Relaxed surfaces of Y3Si5 (Fdd2)

Miller indices refer to the conventional cell with roughly a = 5.6 Å, b = 16.9 Å, c = 13.4 Å. A slab's termination, or an adsorbate's site, needn't be the most stable one. Unless it was free, the lattice is the bulk crystal's, which may come from another functional.

A (133) slab (40 Si and 24 Y atoms), relaxed in r2SCAN with the first 26 atoms held:
64
Lattice="10.8221 0 0 4.1891 9.9907 0 0 0 27.1528" pbc="T T F"
Si 2.677 4.172 11.92
Si 4.955 0.944 12.046
Y 10.992 2.561 11.975
Y 8.836 5.87 12.013
Y 6.637 9.237 11.953
Y 7.859 0.448 12.699
Y 5.581 3.764 12.723
Si 11.703 5.619 12.657
Si 9.683 8.653 12.652
Y 3.425 7.07 12.759
Si 2.982 2.004 12.874
Si 6.292 6.604 13.27
Si 0.082 0.08 13.532
Si 8.393 3.206 13.62
Si 10.366 4.419 14.204
Si 8.088 7.907 14.239
Y 2.447 4.052 14.938
Si 13.499 8.978 14.905
Y 4.647 0.686 14.998
Si 4.955 5.75 15.031
Y 10.992 7.368 14.961
Si 7.514 0.434 15.643
Si 5.493 3.469 15.637
Y 10.058 1.886 15.744
Y 7.859 5.254 15.684
Y 5.581 8.571 15.708
Si 3.869 4.917 8.277
Si 12.396 8.33 8.342
Si 11.388 2.781 8.77
Si 7.036 9.454 8.807
Si 9.181 6.181 8.978
Y 4.359 7.726 8.951
Y 6.587 4.493 9.109
Y 8.877 1.021 9.152
Si 9.454 3.908 9.513
Si 0.906 0.58 9.551
Y 12.103 5.617 9.62
Y 9.841 8.926 9.741
Y 3.402 2.365 9.754
Si 7.212 7.259 9.756
Si 6.296 1.803 10.269
Si 4.225 5.266 10.567
Si 12.638 8.398 10.657
Si 8.101 3.079 11.266
Si 14.582 9.612 11.258
Si 3.053 6.858 15.79
Si 2.11 1.432 16.296
Si 10.73 4.772 16.493
Si 8.44 8.036 16.539
Si 10.332 9.281 17.167
Si 3.954 2.671 17.334
Si 12.566 5.977 17.523
Y 4.734 5.542 17.915
Y 13.185 8.893 17.939
Y 6.836 2.103 18.027
Si 0.753 0.496 18.095
Si 9.336 3.829 18.167
Y 12.174 3.294 18.516
Y 7.796 9.972 18.533
Y 9.915 6.687 18.595
Si 7.471 5.021 18.732
Si 5.292 8.315 18.715
Si 9.714 1.651 18.891
Si 10.542 9.435 19.459

A (101) slab (40 Si and 24 Y atoms), relaxed in r2SCAN with the first 32 atoms held:
64
Lattice="7.3033 0 0 0 16.9451 0 0 0 24.2246" pbc="T T F"
Si 0.408 1.29 10.258
Si 4.06 2.946 10.258
Si 0.31 7.182 10.492
Si 4.315 8.473 10.503
Si 0.663 12.709 10.503
Si 3.961 13.999 10.492
Y 5.107 0 10.836
Y 1.455 4.236 10.836
Y 5.164 5.614 10.859
Y 1.512 9.85 10.861
Y 5.164 11.332 10.861
Y 1.513 15.568 10.859
Si 2.561 7.018 11.217
Si 6.212 14.164 11.217
Si 2.501 1.455 11.358
Si 6.153 2.782 11.358
Si 6.615 9.763 12.866
Si 2.964 11.418 12.866
Si 3.219 0 13.111
Si 6.871 4.236 13.111
Si 2.865 5.527 13.1
Si 6.517 15.655 13.1
Y 4.011 8.473 13.444
Y 0.359 12.709 13.444
Y 0.416 1.377 13.469
Y 4.068 2.859 13.469
Y 0.417 7.095 13.467
Y 4.069 14.086 13.467
Si 5.116 5.691 13.826
Si 1.465 15.49 13.826
Si 1.406 9.927 13.966
Si 5.057 11.254 13.966
Si 1.541 9.846 7.607
Si 5.192 11.336 7.607
Si 5.081 5.622 7.848
Si 1.43 15.56 7.848
Si 5.232 0.12 7.876
Si 1.58 4.116 7.876
Y 2.54 1.329 8.293
Y 6.192 2.907 8.293
Y 2.598 7.047 8.317
Y 6.233 8.459 8.262
Y 2.581 12.722 8.262
Y 6.25 14.134 8.317
Si 7.299 5.664 8.474
Si 3.648 15.518 8.474
Si 3.608 9.885 8.688
Si 7.26 11.297 8.688
Si 5.56 1.349 15.661
Si 1.909 2.887 15.661
Si 5.503 7.056 15.789
Si 1.852 14.125 15.789
Si 1.962 8.61 15.884
Y 6.576 9.739 15.922
Y 2.924 11.442 15.922
Si 5.613 12.571 15.884
Y 2.939 0.031 16.009
Y 6.591 4.205 16.009
Y 2.986 5.617 15.993
Y 6.638 15.565 15.993
Si 0.426 6.914 16.509
Si 4.078 14.268 16.509
Si 0.39 1.314 16.626
Si 4.041 2.922 16.626

A (031) slab (40 Si and 24 Y atoms), relaxed in r2SCAN with the first 32 atoms held:
64
Lattice="5.6579 0 0 0 21.9042 0 0 0 24.176" pbc="T T F"
Si 1.287 10.645 10.254
Si 2.956 21.597 10.254
Si 1.414 3.601 10.494
Si 2.702 6.9 10.479
Si 2.829 14.553 10.494
Si 1.542 17.852 10.479
Y 5.657 0.813 10.819
Y 4.243 4.393 10.827
Y 4.244 11.765 10.819
Y 0 15.345 10.827
Y 0.001 8.088 10.883
Y 4.243 19.04 10.883
Si 2.905 9.136 11.239
Si 1.338 20.088 11.239
Si 2.753 1.802 11.317
Si 1.491 12.754 11.317
Si 0.127 5.902 12.859
Si 4.116 16.854 12.859
Si 4.37 2.157 13.083
Si 4.243 9.81 13.099
Si 5.531 13.109 13.083
Si 0 20.762 13.099
Y 2.828 7.022 13.423
Y 1.414 10.602 13.431
Y 1.415 17.974 13.423
Y 2.829 21.554 13.431
Y 1.414 3.344 13.487
Y 2.83 14.297 13.487
Si 4.167 4.393 13.843
Si 0.076 15.345 13.843
Si 5.582 8.011 13.922
Si 4.32 18.963 13.922
Si 4.204 4.429 7.678
Si 0.039 15.381 7.678
Si 0.009 0.77 7.766
Si 4.234 11.722 7.766
Si 0.131 8.216 7.911
Si 4.112 19.169 7.911
Y 1.444 5.535 8.245
Y 2.799 16.487 8.245
Y 2.874 1.856 8.322
Y 2.932 9.168 8.293
Y 1.37 12.808 8.322
Y 1.311 20.12 8.293
Si 0.108 2.906 8.57
Si 4.319 6.576 8.606
Si 4.135 13.858 8.57
Si 5.582 17.528 8.606
Si 1.401 1.196 15.578
Si 2.842 12.148 15.578
Si 2.974 4.924 15.843
Si 1.384 8.467 15.809
Si 1.269 15.877 15.843
Si 2.859 19.419 15.809
Y 0.108 5.806 15.898
Y 4.135 16.759 15.898
Y 4.305 2.276 15.988
Y 4.153 9.645 15.975
Y 5.596 13.228 15.988
Y 0.09 20.597 15.975
Si 1.208 10.665 16.543
Si 3.035 21.617 16.543
Si 1.412 3.312 16.589
Si 2.831 14.264 16.589

A (001) slab (20 Si and 12 Y atoms), relaxed in r2SCAN with the first 12 atoms held:
32
Lattice="5.6579 0 0 -2.829 8.4726 0 0 0 27.7558" pbc="T T F"
Si -1.414 4.236 11.347
Y 1.414 4.236 12.205
Y 4.243 1.377 12.268
Y -1.414 7.095 12.268
Si 1.338 1.455 13.373
Si 1.491 7.018 13.373
Si 2.956 2.946 14.383
Si -0.127 5.527 14.383
Si 0 0 14.713
Y 2.829 0 15.572
Y -0.001 2.859 15.634
Y 2.83 5.614 15.634
Si -0.002 2.699 7.659
Si 2.831 5.774 7.659
Y 2.816 2.919 8.76
Y 0.013 5.553 8.76
Y 0 0 8.868
Si 2.829 0 9.73
Si -0.048 2.864 9.942
Si 2.877 5.609 9.942
Si 1.453 1.423 11.058
Si 1.375 7.05 11.058
Si 2.752 2.767 16.734
Si 0.077 5.706 16.734
Si 4.315 1.34 17.806
Si -1.486 7.132 17.806
Si 1.414 4.236 18.074
Y -1.414 4.236 18.936
Y 1.411 1.336 19.111
Y 1.418 7.137 19.111
Si 4.192 1.532 20.118
Si -1.363 6.94 20.118

A (011) slab (20 Si and 12 Y atoms), relaxed in r2SCAN with the first 14 atoms held:
32
Lattice="5.6579 0 0 0 10.8221 0 0 0 25.8426" pbc="T T F"
Si 2.753 4.645 11.203
Si 4.32 10.057 11.203
Si 0 1.207 11.347
Si 1.414 6.618 11.347
Y 2.829 1.742 12.019
Y 4.243 7.153 12.019
Si 4.37 4.107 12.921
Si 2.702 9.518 12.921
Y 1.414 4.953 13.847
Y 0.001 10.364 13.847
Si 1.287 2.086 14.527
Si 0.127 7.497 14.527
Si 2.905 0.29 14.664
Si 4.167 5.701 14.664
Si 0.069 5.53 7.555
Y 2.878 6.058 8.558
Y 4.182 0.764 8.757
Si 4.243 8.733 9.244
Si 1.296 1.383 9.306
Si 2.799 3.236 9.302
Si 0.12 6.918 9.333
Y 5.62 3.993 10.206
Y 1.447 9.425 10.31
Y 4.278 2.779 15.568
Y 2.783 8.183 15.628
Si 5.543 8.824 16.506
Si 1.466 3.362 16.566
Si 4.167 10.746 16.637
Si 2.978 5.219 16.673
Y 1.381 0.451 17.201
Y 0.159 6.017 17.191
Si 1.276 8.517 18.269

A (133) slab (40 Si and 24 Y atoms), relaxed in r2SCAN with the first 24 atoms held:
64
Lattice="10.8221 0 0 4.1891 9.9907 0 0 0 27.2054" pbc="T T F"
Si 13.333 6.506 11.427
Si 5.07 1.19 12.038
Si 3.049 4.225 12.033
Y 7.614 2.642 12.14
Y 5.414 6.01 12.08
Y 13.96 9.327 12.104
Si 11.36 7.567 12.255
Si 10.481 2.176 12.651
Si 8.461 5.642 12.913
Si 5.949 8.768 13.002
Si 12.277 3.478 13.62
Si 7.922 9.981 13.585
Y 4.359 2.939 14.342
Si 6.866 4.55 14.286
Y 10.826 9.615 14.319
Si 9.144 1.322 14.412
Y 13.025 6.248 14.379
Si 5.07 5.997 15.024
Si 13.872 9.031 15.018
Y 1.225 0.826 15.065
Y 9.77 4.142 15.089
Y 7.614 7.448 15.125
Si 7.171 2.382 15.24
Si 10.481 6.982 15.636
Si 5.796 3.894 7.715
Si 11.225 5.057 8.244
Si 2.532 1.776 8.408
Y 8.559 3.39 8.5
Y 10.83 0.079 8.618
Y 6.449 6.587 8.551
Si 7.063 9.499 8.886
Si 11.374 2.855 9.033
Si 9.312 6.222 8.978
Y 5.339 1.329 9.121
Y 3.221 4.51 9.121
Y 11.805 7.763 9.275
Si 8.249 0.711 9.664
Si 3.863 7.372 9.665
Si 6.02 4.02 10.051
Si 5.678 8.656 10.645
Si 7.97 5.2 10.661
Y 10.843 4.793 11.344
Y 8.547 8.155 11.283
Si 11.042 9.74 11.294
Y 2.201 1.433 11.389
Si 4.086 0.33 15.89
Si 1.785 3.621 15.937
Si 3.695 4.838 16.556
Si 12.329 8.21 16.578
Si 5.884 1.529 16.966
Y 6.562 4.471 17.325
Y 8.838 1.078 17.366
Si 9.131 6.051 17.425
Y 4.367 7.635 17.487
Si 6.894 9.354 17.498
Y 3.279 2.259 17.99
Y 12.011 5.623 18.011
Y 9.794 8.837 17.997
Si 0.837 0.678 18.125
Si 9.517 3.905 18.106
Si 7.308 7.202 18.312
Si 3.954 4.954 18.837
Si 12.579 8.5 18.908
Si 14.492 9.608 19.679

A (111) slab (30 Si and 18 Y atoms), relaxed in r2SCAN with the first 19 atoms held:
48
Lattice="7.3033 0 0 1.0958 8.8649 0 0 0 29.8202" pbc="T T F"
Y 2.608 0.542 12.199
Y 6.26 1.958 12.635
Si 1.759 3.38 12.699
Si 5.057 4.616 13.068
Si 7.308 4.56 13.81
Y 2.609 6.008 13.88
Si 1.504 8.734 14.091
Y 6.202 7.331 14.263
Si 4.06 1.451 14.578
Si 3.597 8.567 15.19
Y 1.455 2.515 15.509
Si 6.153 0.971 15.581
Y 5.164 3.824 15.937
Si 7.613 5.431 16.048
Si 4.315 6.661 16.438
Si 2.561 5.061 16.693
Y 1.512 7.873 17.185
Y 4.068 0.424 17.621
Si 6.871 1.845 17.684
Si 3.816 4.925 7.722
Y 1.223 3.678 7.77
Si 7.297 6.291 8.086
Si 2.194 6.175 8.758
Y 4.806 7.457 8.944
Si 2.582 1.438 9.09
Y 1.102 8.84 9.332
Si 6.281 2.894 9.447
Si 4.691 1.213 10.107
Y 3.659 4.065 10.514
Si 1.028 2.532 10.579
Y 7.345 5.348 10.936
Si 2.526 6.947 11.051
Si 6.473 8.215 11.441
Si 4.752 6.601 11.735
Si 2.886 3.1 18.034
Si 5.128 3.038 18.749
Y 7.731 4.469 18.836
Si 6.637 7.192 19.095
Y 4.033 5.779 19.302
Si 3.032 8.702 19.695
Si 1.417 7.042 20.249
Y 6.574 0.967 20.425
Si 5.14 8.317 20.713
Y 2.984 2.336 20.804
Si 5.509 3.706 21.048
Si 1.971 5.121 21.484
Si 0.418 3.38 21.681
Y 6.62 6.166 21.935

A (153) slab (50 Si and 30 Y atoms), relaxed in r2SCAN with the first 30 atoms held:
80
Lattice="10.8334 0 0 0.2477 12.2094 0 0 0 27.7631" pbc="T T F"
Y 10.869 3.864 11.726
Y 3.197 1.677 11.92
Si 8.415 5.515 12.085
Si 7.775 3.186 12.258
Y 2.213 7.149 12.53
Si 0.447 0.895 12.674
Y 5.453 4.892 12.792
Si 7.311 10.918 12.761
Si 10.511 8.731 13.025
Si 10.296 6.367 13.284
Si 2.359 4.335 13.45
Y 4.467 10.363 13.403
Si 9.399 2.062 13.569
Y 7.668 8.069 13.556
Si 4.774 7.505 13.979
Si 1.573 9.92 13.95
Y 6.437 1.332 14.166
Y 9.846 11.354 14.361
Si 3.982 2.983 14.525
Si 3.343 0.654 14.698
Y 8.614 4.617 14.971
Si 7.096 10.573 15.114
Y 1.02 2.36 15.233
Si 2.878 8.386 15.201
Si 6.079 6.199 15.465
Si 5.864 3.835 15.724
Y 10.868 7.831 15.843
Si 8.76 1.803 15.89
Y 3.235 5.537 15.997
Si 5.214 11.739 16.01
Y 10.68 0.034 7.887
Si 4.977 3.833 7.966
Si 8.249 1.636 8.143
Si 8.088 11.544 8.136
Y 5.446 1.051 8.738
Y 2.258 3.244 8.692
Si 7.352 7.088 8.733
Si 10.187 2.673 8.942
Si 2.479 0.318 9.068
Y 4.485 6.388 9.254
Y 7.58 4.237 9.446
Si 9.592 10.245 9.365
Si 2.045 8.158 9.603
Si 1.545 5.868 9.774
Y 6.704 9.674 10.041
Si 4.825 3.469 10.27
Y 9.841 7.44 10.334
Si 0.702 1.331 10.366
Si 4.142 11.212 10.437
Si 3.949 8.859 10.819
Y 8.659 0.68 10.943
Si 6.802 6.84 10.995
Y 1.233 10.601 11.049
Si 2.974 4.613 11.185
Si 5.737 0.202 11.482
Si 9.178 10.035 11.677
Si 0.362 4.956 16.386
Si 7.981 7.354 16.377
Y 2.269 11.041 16.714
Y 5.402 8.826 16.785
Si 10.317 0.486 17.073
Si 7.046 2.649 17.349
Si 10.09 10.346 17.258
Y 4.141 2.073 17.41
Si 2.626 8.103 17.523
Si 9.344 5.902 17.602
Y 7.688 11.965 17.604
Si 1.701 3.66 17.93
Si 1.277 1.383 18.296
Y 9.708 3.136 18.385
Y 6.464 5.383 18.368
Si 4.801 11.519 18.352
Si 0.791 9.171 18.649
Si 3.526 4.667 18.879
Y 8.657 8.387 19.023
Y 1.003 6.235 19.086
Si 6.382 10.103 19.367
Si 5.741 7.918 19.704
Y 3.481 9.516 19.816
Si 9.072 5.567 19.878

A (041) slab (60 Si and 36 Y atoms), relaxed in r2SCAN with the first 38 atoms held:
96
Lattice="5.6579 0 0 -2.829 28.2336 0 0 0 27.6537" pbc="T T F"
Si 0 18.444 11.691
Y 1.414 22.947 11.664
Si -0.076 27.634 11.666
Si 4.116 14.53 11.813
Y 2.829 19.263 11.949
Si -1.491 24.024 11.922
Y 1.415 15.698 12.271
Si -0.127 10.822 12.382
Si 4.243 7.538 12.701
Y 2.83 12.042 12.674
Si -1.338 16.729 12.676
Si 0.127 3.625 12.823
Si 0.076 13.119 12.932
Y 1.414 8.358 12.959
Y 2.828 4.793 13.281
Si 1.542 28.15 13.392
Y 1.414 1.137 13.684
Si -0.076 5.823 13.687
Si 2.829 24.867 13.712
Si 1.287 20.953 13.833
Si 4.167 2.214 13.942
Y 0 25.686 13.969
Y -1.414 22.121 14.292
Si 2.702 17.245 14.402
Si 1.414 13.961 14.722
Y 0.001 18.465 14.695
Si 1.491 23.151 14.697
Si 2.956 10.048 14.843
Y -1.414 14.78 14.98
Si 2.905 19.542 14.952
Y -0.001 11.215 15.302
Si 1.542 6.339 15.412
Si 2.829 3.056 15.732
Y 4.243 7.559 15.705
Si 2.753 12.246 15.707
Si -1.542 27.376 15.854
Y 0 3.875 15.99
Si 1.338 8.636 15.963
Si -0.081 5.475 7.579
Si 4.14 1.653 7.791
Y 2.735 6.248 8.023
Si 2.79 26.263 8.218
Y 1.37 2.842 8.271
Si 4.258 3.846 8.58
Si 1.237 22.807 8.697
Y 0.005 27.383 8.672
Si 0.058 0.232 8.811
Si 2.842 19.009 8.789
Y -1.551 23.788 8.981
Si 1.389 15.387 9.224
Y -0.06 20.161 9.27
Si 2.719 21.235 9.496
Si 2.968 11.926 9.704
Y -1.468 16.512 9.69
Si 1.405 8.154 9.754
Si 1.3 17.58 9.844
Y 0.111 12.903 9.992
Y 4.257 9.268 10.3
Si 2.679 4.379 10.388
Si 1.492 10.366 10.534
Si 1.382 1.078 10.646
Y -0.026 5.632 10.629
Si 0.115 25.422 10.807
Si 2.882 6.669 10.932
Y 4.22 1.921 10.957
Si -1.374 21.75 11.325
Y 2.799 26.593 11.265
Y 4.264 0.334 16.392
Si -0.146 23.666 16.411
Si 1.503 1.344 16.709
Si -1.409 20.305 16.74
Y 2.805 24.889 16.704
Si 0.052 16.471 16.925
Si 0.088 25.963 16.917
Y 1.419 21.21 16.994
Y 2.792 17.654 17.338
Si 4.225 12.87 17.538
Y 1.35 14.037 17.618
Si -0.092 18.633 17.816
Si 0.14 9.355 17.897
Y 2.934 10.238 17.876
Si 4.23 5.619 17.986
Si 4.074 15.127 18.076
Y 1.475 6.735 18.298
Si 0.053 1.98 18.56
Y 2.924 3.169 18.619
Si 4.244 7.817 18.8
Si 1.257 26.675 18.892
Y -1.516 27.566 18.871
Si 2.833 22.953 19.041
Si 0.212 4.239 19.084
Y -0.064 24.05 19.295
Si 1.451 19.3 19.467
Y -1.515 20.479 19.613
Si 2.841 25.164 19.781
Si 1.175 21.529 20.036

A (115) slab (50 Si and 30 Y atoms), relaxed in r2SCAN with the first 29 atoms held:
80
Lattice="8.9324 0 0 4.4525 15.0114 0 0 0 27.1954" pbc="T T F"
Y 0.858 0.054 11.513
Si 8.853 2.881 11.531
Si 9.755 5.128 11.528
Y 8.956 7.979 11.723
Si 8.183 10.855 11.766
Si 11.581 13.703 12.065
Y 6.282 1.671 12.324
Si 5.428 4.764 12.476
Y 5.349 9.596 12.464
Si 4.453 12.379 12.9
Y 2.674 3.289 13.066
Si 2.734 8.22 13.08
Y 10.673 11.156 13.317
Si 9.654 14.199 13.444
Si 10.711 6.073 13.502
Si 8.944 2.043 13.747
Y 7.999 4.851 13.92
Si 7.061 7.677 13.938
Si 7.963 9.924 13.935
Y 7.164 12.776 14.13
Si 1.939 0.64 14.173
Si 5.337 3.488 14.472
Y 4.49 6.468 14.731
Si 3.636 9.56 14.883
Y 12.489 14.392 14.871
Si 7.14 2.164 15.307
Y 9.815 8.086 15.473
Si 9.875 13.017 15.487
Y 4.429 0.941 15.724
Si 4.358 9.993 7.601
Y 4.484 14.877 7.877
Si 10.734 13.738 8.036
Y 10.698 8.873 8.358
Y 5.293 1.591 8.589
Si 4.486 4.388 8.593
Si 9.847 11.633 8.574
Si 8.053 7.61 8.834
Si 2.7 0.411 9.01
Y 7.073 10.336 9.017
Si 6.3 13.194 9.168
Si 9.775 6.069 9.322
Y 1.855 3.235 9.37
Si 8 1.959 9.526
Si 4.5 8.915 9.592
Y 3.617 11.912 9.854
Y 7.077 4.818 10.003
Si 11.557 14.8 10.027
Si 6.29 7.62 10.422
Y 8.934 13.498 10.631
Si 4.449 3.44 10.698
Y 3.505 6.324 10.785
Si 11.556 9.37 11.045
Si 3.551 1.266 11.089
Si 6.231 12.225 11.321
Si 8.934 10.914 15.814
Si 3.443 3.942 15.877
Si 7.108 6.773 16.105
Si 6.188 14.715 16.328
Si 5.302 12.515 16.434
Y 6.266 9.676 16.465
Y 0.907 2.573 16.578
Si 8.993 5.407 16.638
Si 3.564 8.289 16.893
Y 6.221 4.179 17.259
Y 11.634 11.264 17.317
Si 10.764 14.302 17.268
Si 5.415 7.062 17.782
Si 8.933 9.926 17.925
Y 8.059 12.887 17.912
Si 3.636 2.875 17.988
Y 2.578 5.693 18.033
Si 2.648 0.718 18.274
Si 10.781 8.565 18.481
Si 5.417 11.674 18.595
Si 7.868 2.27 18.717
Y 4.413 14.411 18.698
Si 8.85 4.438 18.842
Y 8.179 7.247 18.772
Y 5.372 0.979 19.347
Si 10.708 13.285 19.365

A (041) slab (60 Si and 36 Y atoms), relaxed in r2SCAN with the first 38 atoms held:
96
Lattice="5.6579 0 0 -2.829 28.2336 0 0 0 27.5593" pbc="T T F"
Y 0.001 0.534 11.542
Si 1.491 5.221 11.545
Si -1.414 24.264 11.569
Si 0.127 20.351 11.691
Si 2.905 1.611 11.8
Y 1.414 25.084 11.827
Y 2.828 21.518 12.149
Si -1.287 16.643 12.26
Si 0 13.359 12.58
Y 1.414 17.862 12.553
Si -0.076 22.549 12.555
Si 4.116 9.445 12.701
Y 2.829 14.178 12.837
Si -1.491 18.939 12.81
Y 1.415 10.613 13.16
Si -0.127 5.737 13.27
Si 4.243 2.453 13.59
Y 2.83 6.957 13.563
Si 4.32 11.644 13.565
Si 2.956 26.774 13.712
Y 1.414 3.273 13.848
Si 0.076 8.034 13.821
Y -0.001 27.941 14.17
Si 1.542 23.065 14.281
Si 5.582 0.738 14.575
Si 2.829 19.782 14.6
Y -1.415 24.285 14.573
Si 1.287 15.868 14.722
Si 1.338 25.362 14.831
Y 0 20.601 14.858
Y -1.414 17.036 15.18
Si 2.702 12.16 15.291
Si 1.414 8.876 15.61
Y 0.001 13.38 15.583
Si 1.491 18.066 15.586
Si 2.956 4.963 15.732
Si 2.905 14.457 15.841
Y 4.243 9.695 15.868
Si 0.07 7.566 7.751
Si 4.256 3.84 8.091
Y 2.779 8.627 8.25
Y 1.391 5.008 8.538
Si -0.186 9.736 8.532
Si 0.168 0.389 8.575
Si 4.177 6.041 8.67
Si 1.399 24.823 8.673
Y 2.96 1.369 8.855
Si 2.845 21.193 9.112
Y -1.358 25.978 9.153
Si 1.523 27.049 9.381
Si 1.286 17.735 9.58
Y 0.052 22.323 9.568
Si 2.87 13.95 9.658
Si 2.944 23.391 9.72
Y -1.515 18.702 9.873
Si 1.48 10.294 10.163
Y -0.025 15.091 10.158
Si 2.751 16.156 10.421
Si 2.855 6.868 10.518
Y 4.22 11.438 10.533
Si 1.297 3.015 10.671
Si 1.324 12.556 10.745
Y 0.025 7.75 10.846
Y 4.271 4.184 11.137
Si -0.043 27.574 11.205
Si 1.566 1.247 16.292
Y -0.014 6.158 16.271
Y 4.271 2.473 16.578
Si 2.747 7.169 16.589
Si 0.032 26.187 16.629
Si -1.509 22.299 16.726
Si 1.331 3.548 16.791
Y 2.851 27.037 16.894
Y 1.437 23.492 17.244
Si -0.04 18.593 17.375
Y 2.821 19.878 17.565
Si -1.332 24.491 17.579
Si 4.103 15.167 17.781
Y 1.309 16.036 17.765
Si 0.01 11.431 17.866
Si 0.068 20.862 17.942
Y 2.768 12.544 18.173
Si 4.196 7.795 18.448
Y 1.322 8.983 18.496
Y 2.936 5.147 18.746
Si 0 13.627 18.674
Si 0.159 4.26 18.759
Si 4.251 0.532 18.871
Si 4.037 10.05 18.974
Y 1.494 1.654 19.173
Si 2.903 25.129 19.454
Y 0.119 26.301 19.512
Si 4.251 2.739 19.66
Si 1.381 21.642 19.679
Y -1.46 22.53 19.743
Si -2.593 27.39 19.979

A (135) slab (50 Si and 30 Y atoms), relaxed in r2SCAN with the first 23 atoms held:
80
Lattice="11.9922 0 0 1.9818 12.0501 0 0 0 25.393" pbc="T T F"
Si 9.97 4.562 11.042
Si 3.991 8.556 12.117
Si 7.94 8.696 12.211
Si 1.982 1.061 12.345
Y 9.96 10.936 12.313
Y 1.99 10.921 12.378
Y 5.937 10.881 12.351
Si 9.969 1.353 12.542
Si 5.976 1.023 12.717
Si 1.891 3.449 12.736
Si 6.057 3.41 12.709
Y 3.946 5.683 12.909
Y 7.968 5.739 12.871
Y 11.989 5.725 12.937
Si 1.792 8.064 13.004
Si 10.139 8.058 13
Si 5.966 7.877 13.276
Si 11.979 11.871 14.351
Si 3.936 12.011 14.445
Y 3.974 2.201 14.547
Y 11.943 2.146 14.585
Y 7.996 2.186 14.612
Si 9.97 4.377 14.579
Si 12.014 2.192 7.538
Si 3.909 2.252 7.642
Si 7.962 6.429 7.938
Y 1.955 4.409 7.963
Y 5.833 4.415 7.97
Y 10.092 4.407 7.994
Si 11.999 6.648 7.959
Si 3.95 6.622 8.118
Si 4.027 8.934 8.062
Si 11.895 9.031 8.183
Si 5.972 1.374 8.393
Si 9.978 1.416 8.444
Y 1.968 11.175 8.455
Y 5.867 11.237 8.527
Si 1.945 1.347 8.564
Y 10.026 11.252 8.566
Si 8.012 5.273 9.92
Si 11.932 5.466 10.004
Y 6.022 7.633 10.025
Y 9.893 7.614 10.021
Y 1.998 7.676 10.045
Si 7.96 9.886 10.121
Si 3.952 9.958 10.258
Si 11.973 9.816 10.44
Si 10.082 0.14 10.461
Si 5.889 0.209 10.486
Y 7.948 2.357 10.595
Y 11.989 2.456 10.646
Y 3.983 2.432 10.698
Si 5.859 4.742 10.794
Si 2.121 4.761 10.793
Si 5.984 4.602 14.785
Si 1.986 4.377 14.891
Si 2.033 6.723 14.927
Si 9.894 6.776 14.953
Y 3.918 9.047 15.189
Y 7.972 9.039 15.228
Y 11.997 8.969 15.231
Si 6.065 11.307 15.286
Si 9.82 11.332 15.27
Si 1.963 11.26 15.552
Si 5.994 3.192 16.671
Si 9.965 3.254 16.726
Y 11.956 5.446 16.71
Y 4.007 5.448 16.803
Y 7.943 5.522 16.777
Si 5.939 7.722 16.863
Si 1.969 7.55 17.065
Si 9.998 7.699 17.141
Y 5.953 0.252 17.337
Y 9.879 0.37 17.254
Y 2.084 0.485 17.297
Si 5.877 10.064 17.318
Si 10.045 10.089 17.29
Si 11.949 2.518 17.612
Si 3.995 2.562 17.591
Si 7.977 2.571 17.76
